Relaxed structures from a DFT study of the Σ9 (221)[1-10] symmetric tilt grain boundary in fcc Cu

They can include metastable forms and reference structures, such as a clean host or a free molecule. Learned potentials proposed many of the starting structures, and made any amorphous part.

One form of the boundary (Cu40), relaxed in r2SCAN:
{"group": "Pnma", "cell": {"a": 24.346, "b": 2.528, "c": 7.585}, "sites": [["Cu", "4c", 0.0129, 0.75, 0.8624], ["Cu", "4c", 0.0367, 0.25, 0.5843], ["Cu", "4c", 0.0602, 0.75, 0.3037], ["Cu", "4c", 0.0861, 0.25, 0.028], ["Cu", "4c", 0.1109, 0.75, 0.7521], ["Cu", "4c", 0.1325, 0.25, 0.4707], ["Cu", "4c", 0.159, 0.75, 0.1915], ["Cu", "4c", 0.186, 0.25, 0.9207], ["Cu", "4c", 0.2069, 0.75, 0.6343], ["Cu", "4c", 0.2276, 0.25, 0.3643]]}

One form of the boundary (Cu40), relaxed in r2SCAN:
{"group": "Pnma", "cell": {"a": 24.346, "b": 2.528, "c": 7.585}, "sites": [["Cu", "4c", 0.0129, 0.75, 0.1376], ["Cu", "4c", 0.0367, 0.25, 0.4157], ["Cu", "4c", 0.0602, 0.75, 0.6963], ["Cu", "4c", 0.0861, 0.25, 0.972], ["Cu", "4c", 0.1109, 0.75, 0.2479], ["Cu", "4c", 0.1325, 0.25, 0.5293], ["Cu", "4c", 0.159, 0.75, 0.8085], ["Cu", "4c", 0.186, 0.25, 0.0793], ["Cu", "4c", 0.2069, 0.75, 0.3657], ["Cu", "4c", 0.2276, 0.25, 0.6357]]}

One form of the boundary (Cu40), relaxed in r2SCAN:
{"group": "P2_12_12_1", "cell": {"a": 2.528, "b": 7.585, "c": 24.495}, "sites": [["Cu", "4a", 0.0022, 0.8879, 0.7876], ["Cu", "4a", 0.0038, 0.902, 0.2262], ["Cu", "4a", 0.0049, 0.7752, 0.1346], ["Cu", "4a", 0.0051, 0.4403, 0.8441], ["Cu", "4a", 0.0054, 0.5571, 0.9393], ["Cu", "4a", 0.0055, 0.2237, 0.0839], ["Cu", "4a", 0.0055, 0.1099, 0.9878], ["Cu", "4a", 0.0056, 0.6665, 0.0368], ["Cu", "4a", 0.0057, 0.9988, 0.8896], ["Cu", "4a", 0.0066, 0.3296, 0.1809]]}

One form of the boundary (Cu40), relaxed in r2SCAN:
{"group": "Pnma", "cell": {"a": 7.585, "b": 2.528, "c": 24.495}, "sites": [["Cu", "4c", 0.0252, 0.25, 0.6346], ["Cu", "4c", 0.0263, 0.75, 0.0839], ["Cu", "4c", 0.0796, 0.25, 0.8191], ["Cu", "4c", 0.0835, 0.75, 0.4632], ["Cu", "4c", 0.1379, 0.25, 0.2876], ["Cu", "4c", 0.1402, 0.75, 0.9878], ["Cu", "4c", 0.1521, 0.25, 0.7262], ["Cu", "4c", 0.1902, 0.25, 0.1559], ["Cu", "4c", 0.1929, 0.75, 0.5607], ["Cu", "4c", 0.2488, 0.25, 0.3896]]}

The boundary's supercell (Cu160), relaxed in r2SCAN:
160
Lattice="5.0567 7.5851 0 -5.0567 7.5851 0 0 0 24.3459" pbc="T T T"
Cu -2.527 6.733 0.286
Cu 0.001 6.733 0.286
Cu 2.528 6.732 0.286
Cu 0 14.317 0.286
Cu -3.792 8.841 0.868
Cu -1.264 8.84 0.868
Cu 1.264 8.84 0.869
Cu 3.792 8.84 0.868
Cu 0.001 3.383 1.44
Cu -2.528 10.968 1.441
Cu 0 10.968 1.441
Cu 2.529 10.968 1.441
Cu -1.264 5.473 2.072
Cu 1.264 5.473 2.071
Cu -1.265 13.057 2.072
Cu 1.264 13.058 2.073
Cu -2.527 7.565 2.674
Cu 0 7.564 2.674
Cu 2.528 7.564 2.674
Cu 0 15.15 2.674
Cu -1.264 2.111 3.2
Cu 1.264 2.111 3.199
Cu -1.264 9.696 3.2
Cu 1.264 9.696 3.199
Cu -2.528 4.227 3.844
Cu 0 4.228 3.841
Cu 2.529 4.227 3.842
Cu -0.001 11.812 3.844
Cu -3.793 6.284 4.5
Cu -1.264 6.284 4.5
Cu 1.264 6.283 4.499
Cu 3.793 6.284 4.499
Cu 0 0.869 5.014
Cu -2.529 8.454 5.013
Cu -0.001 8.453 5.013
Cu 2.528 8.453 5.013
Cu -1.264 2.914 5.516
Cu 1.263 2.916 5.515
Cu -1.265 10.5 5.516
Cu 1.263 10.499 5.516
Cu -2.529 6.707 6.604
Cu 0.001 6.706 6.604
Cu 2.529 6.706 6.603
Cu 0 14.291 6.603
Cu -1.264 4.661 7.106
Cu 1.265 4.66 7.109
Cu -1.264 12.245 7.107
Cu 1.264 12.245 7.106
Cu 0 2.49 7.619
Cu -2.529 10.076 7.62
Cu 0 10.076 7.62
Cu 2.528 10.076 7.62
Cu -3.793 8.019 8.277
Cu -1.264 8.019 8.276
Cu 1.264 8.02 8.276
Cu 3.792 8.02 8.276
Cu -2.529 5.903 8.919
Cu 0 5.904 8.92
Cu 2.528 5.904 8.92
Cu -0.001 13.489 8.919
Cu -1.265 3.771 9.445
Cu 1.264 3.772 9.446
Cu -1.266 11.357 9.445
Cu 1.263 11.356 9.445
Cu 0 1.68 10.048
Cu -2.529 9.265 10.047
Cu -0.001 9.265 10.047
Cu 2.527 9.265 10.047
Cu -3.793 7.175 10.679
Cu -1.265 7.175 10.679
Cu 1.263 7.175 10.679
Cu 3.792 7.175 10.679
Cu -2.529 5.048 11.251
Cu 0 5.048 11.252
Cu 2.527 5.048 11.251
Cu -0.001 12.633 11.25
Cu -1.265 2.94 11.834
Cu 1.264 2.94 11.834
Cu -1.265 10.525 11.834
Cu 1.263 10.525 11.833
Cu 0 0.853 12.459
Cu -2.528 8.438 12.459
Cu -0.001 8.437 12.459
Cu 2.527 8.438 12.459
Cu -3.792 6.33 13.041
Cu -1.264 6.33 13.042
Cu 1.264 6.33 13.041
Cu 3.792 6.329 13.041
Cu -2.529 4.203 13.614
Cu 0 4.203 13.614
Cu 2.528 4.202 13.614
Cu -0.001 11.787 13.613
Cu -1.264 2.113 14.246
Cu 1.265 2.113 14.245
Cu -1.264 9.697 14.244
Cu 1.264 9.697 14.245
Cu 0 0.02 14.847
Cu -2.528 7.606 14.847
Cu 0 7.606 14.847
Cu 2.527 7.605 14.847
Cu -1.264 5.474 15.372
Cu 1.264 5.474 15.373
Cu -1.264 13.059 15.372
Cu 1.264 13.06 15.373
Cu 0.001 3.358 16.017
Cu -2.529 10.943 16.015
Cu 0 10.943 16.014
Cu 2.528 10.943 16.017
Cu -3.793 8.887 16.672
Cu -1.264 8.887 16.672
Cu 1.264 8.886 16.673
Cu 3.793 8.886 16.673
Cu -2.528 6.717 17.186
Cu 0.001 6.717 17.186
Cu 2.529 6.716 17.186
Cu 0 14.302 17.187
Cu -1.263 4.672 17.689
Cu 1.265 4.671 17.689
Cu -1.263 12.254 17.688
Cu 1.264 12.256 17.689
Cu 0 0.879 18.776
Cu -2.529 8.464 18.776
Cu -0.001 8.464 18.776
Cu 2.529 8.463 18.777
Cu -1.264 2.925 19.279
Cu 1.264 2.925 19.28
Cu -1.265 10.51 19.282
Cu 1.264 10.509 19.279
Cu -2.528 5.094 19.793
Cu 0 5.094 19.793
Cu 2.529 5.095 19.793
Cu 0 12.68 19.792
Cu -3.792 7.151 20.449
Cu -1.264 7.15 20.449
Cu 1.264 7.151 20.449
Cu 3.793 7.152 20.45
Cu 0.001 1.682 21.092
Cu -2.528 9.267 21.093
Cu 0 9.266 21.093
Cu 2.529 9.267 21.092
Cu -1.263 3.814 21.618
Cu 1.266 3.814 21.618
Cu -1.264 11.398 21.619
Cu 1.265 11.399 21.618
Cu -2.527 5.905 22.22
Cu 0.001 5.906 22.22
Cu 2.529 5.906 22.22
Cu 0 13.49 22.22
Cu -3.792 7.995 22.852
Cu -1.263 7.995 22.852
Cu 1.265 7.995 22.852
Cu 3.793 7.996 22.852
Cu 0.001 2.537 23.423
Cu -2.527 10.122 23.424
Cu 0 10.123 23.425
Cu 2.529 10.123 23.424
Cu -1.263 4.646 24.006
Cu 1.265 4.645 24.006
Cu -1.264 12.23 24.007
Cu 1.265 12.23 24.007

The cleaved cell (Cu40), relaxed in r2SCAN:
40
Lattice="2.5284 0 0 0 7.5851 0 0 0 37.3459" pbc="T T F"
Cu 2.526 6.708 7.066
Cu 1.262 4.636 7.577
Cu 2.526 2.551 8.134
Cu 1.262 0.477 8.691
Cu 2.526 5.924 9.36
Cu 1.262 3.79 9.922
Cu 2.526 1.682 10.51
Cu 1.262 7.181 11.118
Cu 2.526 5.06 11.7
Cu 1.262 2.946 12.29
Cu 2.526 0.854 12.903
Cu 1.262 6.333 13.487
Cu 2.526 4.204 14.06
Cu 1.262 2.11 14.691
Cu 2.526 0.019 15.291
Cu 1.262 5.472 15.813
Cu 2.526 3.355 16.457
Cu 1.262 1.297 17.115
Cu 2.526 6.707 17.632
Cu 1.262 4.665 18.13
Cu 2.526 0.872 19.216
Cu 1.262 2.915 19.714
Cu 2.526 5.089 20.231
Cu 1.262 7.148 20.889
Cu 2.526 1.68 21.533
Cu 1.262 3.811 22.055
Cu 2.526 5.903 22.655
Cu 1.262 0.411 23.286
Cu 2.526 2.541 23.859
Cu 1.262 4.646 24.443
Cu 2.526 6.738 25.056
Cu 1.262 1.267 25.646
Cu 2.526 3.388 26.228
Cu 1.262 5.474 26.836
Cu 2.526 7.582 27.424
Cu 1.262 2.131 27.986
Cu 2.526 4.27 28.655
Cu 1.262 6.343 29.211
Cu 2.526 0.844 29.769
Cu 1.262 2.915 30.28
